Relaxed structures from a DFT study of one Sn atom on free-standing monolayer 1T-PtSe2 with one Se vacancy in the upper face

They can include metastable forms and reference structures, such as a clean host or a free molecule. Learned potentials proposed many of the starting structures, and made any amorphous part.

A slab (Pt16Se31Sn), relaxed in r2SCAN+rVV10:
48
Lattice="14.737 0 0 -7.3685 12.7626 0 0 0 17" pbc="T T F"
Se 3.814 2.204 6.904
Se 10.919 2.204 6.905
Se 7.366 8.358 6.905
Se -0.002 2.1 7.015
Se 7.366 2.128 6.988
Se -1.846 5.312 6.986
Se 1.841 5.312 6.986
Se 5.524 5.319 6.989
Se 9.209 5.319 6.989
Se -3.693 8.512 6.986
Se -0.002 8.509 6.98
Se 3.689 8.512 6.986
Se -5.553 11.714 7.014
Se -1.85 11.705 6.986
Se 1.845 11.705 6.986
Se 5.549 11.714 7.015
Pt 1.818 1.052 8.333
Pt 5.521 1.071 8.311
Pt 9.212 1.071 8.311
Pt 12.915 1.052 8.334
Pt 3.686 4.249 8.311
Pt 11.047 4.25 8.312
Pt -0.002 4.251 8.312
Pt 7.366 4.255 8.309
Pt -1.845 7.446 8.307
Pt 1.841 7.446 8.307
Pt 5.531 7.446 8.312
Pt 9.202 7.446 8.311
Pt -3.69 10.639 8.312
Pt -0.002 10.637 8.307
Pt 3.686 10.639 8.312
Pt 7.366 10.663 8.334
Se 3.67 0 9.641
Se 11.063 0 9.642
Se -1.837 3.182 9.642
Se 1.833 3.182 9.642
Se 5.527 3.193 9.644
Se 9.206 3.193 9.644
Se -3.68 6.386 9.647
Se -0.002 6.384 9.633
Se 3.676 6.386 9.647
Se 7.366 6.38 9.644
Se -5.533 9.584 9.642
Se -1.843 9.572 9.633
Se 1.838 9.572 9.633
Se 5.529 9.584 9.642
Se -0.002 12.757 9.647
Sn -0.001 0.002 10.096

A slab (Pt16Se31Sn), relaxed in r2SCAN+rVV10:
48
Lattice="14.737 0 0 -7.3685 12.7626 0 0 0 17" pbc="T T F"
Sn 7.367 10.325 6.423
Se 7.366 7.825 7.393
Se -3.668 8.521 7.828
Se 3.663 8.521 7.828
Se -5.454 11.795 7.837
Se 5.45 11.794 7.836
Se 7.367 2.103 7.906
Se -0.002 2.174 7.892
Se 3.764 2.199 7.884
Se 10.968 2.199 7.883
Se 5.489 5.218 7.872
Se 9.243 5.218 7.872
Se -1.853 5.324 7.912
Se 1.85 5.324 7.912
Se -0.002 8.522 7.887
Se -1.84 11.713 7.904
Se 1.836 11.713 7.904
Pt 5.533 7.416 9.08
Pt 9.2 7.415 9.08
Pt 7.366 10.825 9.135
Pt 1.808 1.123 9.165
Pt 5.497 1.06 9.249
Pt 9.236 1.06 9.249
Pt 12.925 1.123 9.164
Pt 7.366 4.223 9.212
Pt -0.002 4.283 9.234
Pt -1.851 7.466 9.205
Pt 1.846 7.466 9.205
Pt -3.696 10.633 9.185
Pt -0.002 10.649 9.226
Pt 3.692 10.633 9.184
Pt 3.674 4.257 9.268
Pt 11.058 4.257 9.268
Se 7.366 6.394 10.444
Se 5.638 9.601 10.367
Se 9.094 9.601 10.366
Se 3.602 0.003 10.531
Se 11.131 0.003 10.531
Se -0.002 6.424 10.548
Se 3.724 6.45 10.523
Se 11.009 6.45 10.522
Se -1.869 9.589 10.531
Se 1.865 9.589 10.531
Se 7.366 0.002 10.563
Se -1.801 3.157 10.558
Se 1.797 3.157 10.559
Se 5.527 3.188 10.577
Se 9.206 3.188 10.577

A slab (Pt16Se31Sn), relaxed in r2SCAN+rVV10:
48
Lattice="14.737 0 0 -7.3685 12.7626 0 0 0 17" pbc="T T F"
Sn 14.732 0.001 6.147
Se -0.003 2.038 8.042
Se -5.606 11.744 8.041
Se 5.601 11.744 8.044
Se 3.728 2.155 8.148
Se 11.003 2.155 8.148
Se -0.001 8.509 8.133
Se 7.366 8.457 8.149
Se 7.366 2.141 8.176
Se -1.838 5.319 8.165
Se 1.833 5.319 8.166
Se 5.534 5.312 8.175
Se 9.198 5.313 8.175
Se -3.683 8.515 8.166
Se 3.679 8.515 8.165
Se -1.847 11.694 8.166
Se 1.844 11.696 8.165
Pt 1.824 1.054 9.374
Pt 12.909 1.055 9.376
Pt 7.367 10.655 9.375
Pt 5.507 1.062 9.495
Pt 9.225 1.062 9.496
Pt 3.671 4.242 9.495
Pt 11.062 4.242 9.495
Pt -0.002 4.282 9.493
Pt 7.366 4.256 9.517
Pt -1.84 7.448 9.471
Pt 1.836 7.448 9.472
Pt 5.53 7.463 9.496
Pt 9.202 7.463 9.496
Pt -3.663 10.623 9.493
Pt -0.002 10.632 9.471
Pt 3.66 10.624 9.492
Se 3.601 0.009 10.77
Se 11.132 0.009 10.772
Se 1.806 3.117 10.77
Se 12.927 3.118 10.771
Se 5.518 3.188 10.837
Se 9.215 3.188 10.837
Se -3.683 6.384 10.8
Se 3.679 6.384 10.801
Se 7.366 6.39 10.837
Se 5.571 9.64 10.772
Se 9.162 9.64 10.772
Se -0.002 12.759 10.8
Se -0.003 6.501 10.853
Se -1.74 9.513 10.853
Se 1.741 9.516 10.851

A slab (Pt16Se31Sn), relaxed in r2SCAN+rVV10:
48
Lattice="14.737 0 0 -7.3685 12.7626 0 0 0 17" pbc="T T F"
Se 0.076 2.243 6.925
Se 3.852 2.18 6.948
Se 7.407 8.336 6.948
Se 5.464 11.576 6.925
Se 1.874 5.28 6.982
Se 5.598 5.276 7.044
Se -0.003 8.51 7.032
Se 3.733 8.5 6.982
Se -5.498 11.683 6.965
Se -1.872 5.309 7.143
Se -3.674 8.494 7.065
Se -1.824 11.697 7.066
Se 1.834 11.729 7.143
Se 7.455 2.106 7.157
Se 9.272 5.253 7.157
Se 11.171 2.059 7.501
Pt 1.891 1.091 8.257
Pt 3.726 4.242 8.338
Pt 1.869 7.429 8.305
Pt 5.557 7.415 8.338
Pt 7.369 10.579 8.257
Pt 5.535 1.055 8.397
Pt 0.043 4.291 8.384
Pt 9.222 7.442 8.397
Pt -1.833 7.46 8.406
Pt -3.687 10.637 8.359
Pt -0.009 10.619 8.406
Pt 3.674 10.58 8.384
Pt 7.4 4.236 8.456
Pt 9.189 1.009 8.597
Pt 11.089 4.3 8.597
Sn 14.106 0.365 8.709
Se 1.883 3.157 9.644
Se 5.576 9.553 9.643
Se 3.618 0.011 9.658
Se 5.521 3.183 9.729
Se 0.063 6.413 9.687
Se 3.692 6.377 9.657
Se 7.373 6.39 9.729
Se 1.846 9.502 9.687
Se -1.86 9.582 9.722
Se 9.168 9.624 9.657
Se -3.678 6.485 9.798
Se -0.087 12.706 9.798
Pt 12.199 1.466 9.876
Se 9.192 3.201 9.905
Se -1.686 3.668 10.075
Se 3.349 12.389 10.075

A slab (Pt16Se31Sn), relaxed in r2SCAN+rVV10:
48
Lattice="14.737 0 0 -7.3685 12.7626 0 0 0 17" pbc="T T F"
Se 0.218 2.27 6.841
Se 5.511 11.439 6.841
Se 10.839 2.251 6.91
Se 3.825 2.184 6.962
Se 1.883 5.289 6.991
Se 5.567 5.294 7.027
Se 7.389 8.358 6.962
Se -3.673 8.499 7.043
Se 0.001 8.508 7.028
Se 3.73 8.487 6.991
Se -5.527 11.699 6.996
Se -1.828 11.694 7.042
Se 7.385 2.127 7.069
Se -1.835 5.331 7.057
Se 9.218 5.304 7.069
Se 1.834 11.686 7.057
Sn 12.944 1.035 7.77
Pt 1.878 1.053 8.254
Pt 1.868 7.43 8.316
Pt -3.686 10.637 8.343
Pt 7.395 10.609 8.254
Pt 9.194 1.03 8.417
Pt 5.53 1.056 8.372
Pt 3.703 4.228 8.357
Pt 7.384 4.246 8.398
Pt 0.046 4.289 8.355
Pt 11.074 4.285 8.418
Pt 5.559 7.442 8.357
Pt 9.218 7.445 8.373
Pt -1.83 7.453 8.379
Pt -0.001 10.621 8.379
Pt 3.677 10.579 8.355
Se 3.61 0.01 9.638
Se 9.165 9.631 9.638
Se 1.853 3.135 9.658
Se 5.531 3.18 9.709
Se 9.236 3.176 9.737
Se -3.678 6.405 9.717
Se 0.047 6.385 9.672
Se 3.696 6.375 9.666
Se 7.38 6.383 9.709
Se 1.863 9.529 9.672
Se -1.849 9.576 9.704
Se 5.58 9.591 9.658
Se -0.018 12.746 9.717
Se -1.742 3.617 9.982
Se 3.365 12.462 9.982
Pt 12.416 1.34 10.16

A slab (Pt16Se31Sn), relaxed in r2SCAN+rVV10:
48
Lattice="14.737 0 0 -7.3685 12.7626 0 0 0 17" pbc="T T F"
Se 10.885 2.224 7.14
Se 0.103 2.254 7.057
Se 5.468 11.546 7.057
Se 7.315 2.15 7.248
Se 3.695 2.181 7.2
Se 1.813 5.341 7.221
Se 5.485 5.342 7.245
Se -1.889 5.353 7.221
Se 9.164 5.352 7.248
Se -3.73 8.527 7.232
Se -0.042 8.532 7.23
Se 3.65 8.522 7.221
Se 7.327 8.471 7.2
Se -5.559 11.718 7.175
Se -1.881 11.729 7.232
Se 1.788 11.722 7.221
Sn 12.94 1.037 8.51
Pt 1.824 1.09 8.468
Pt -0.032 4.29 8.526
Pt 3.637 10.645 8.526
Pt 7.336 10.638 8.467
Pt -3.729 10.661 8.537
Pt 5.482 1.087 8.571
Pt 9.165 1.085 8.557
Pt 3.64 4.272 8.567
Pt 7.325 4.279 8.567
Pt 11.011 4.283 8.557
Pt -1.885 7.47 8.557
Pt 1.802 7.468 8.554
Pt 5.489 7.475 8.567
Pt 9.168 7.471 8.571
Pt -0.043 10.66 8.557
Se 3.587 0.02 9.861
Se 7.333 0.018 9.895
Se 1.776 3.172 9.855
Se 5.482 3.213 9.899
Se 9.172 3.213 9.888
Se -1.855 3.338 9.943
Se -0.043 6.392 9.878
Se 3.638 6.408 9.889
Se 7.327 6.409 9.899
Se 11.019 6.403 9.895
Se -1.89 9.6 9.883
Se 1.811 9.604 9.878
Se 5.509 9.639 9.855
Se 9.145 9.646 9.861
Pt -7.327 12.738 9.94
Se 3.55 12.7 9.943
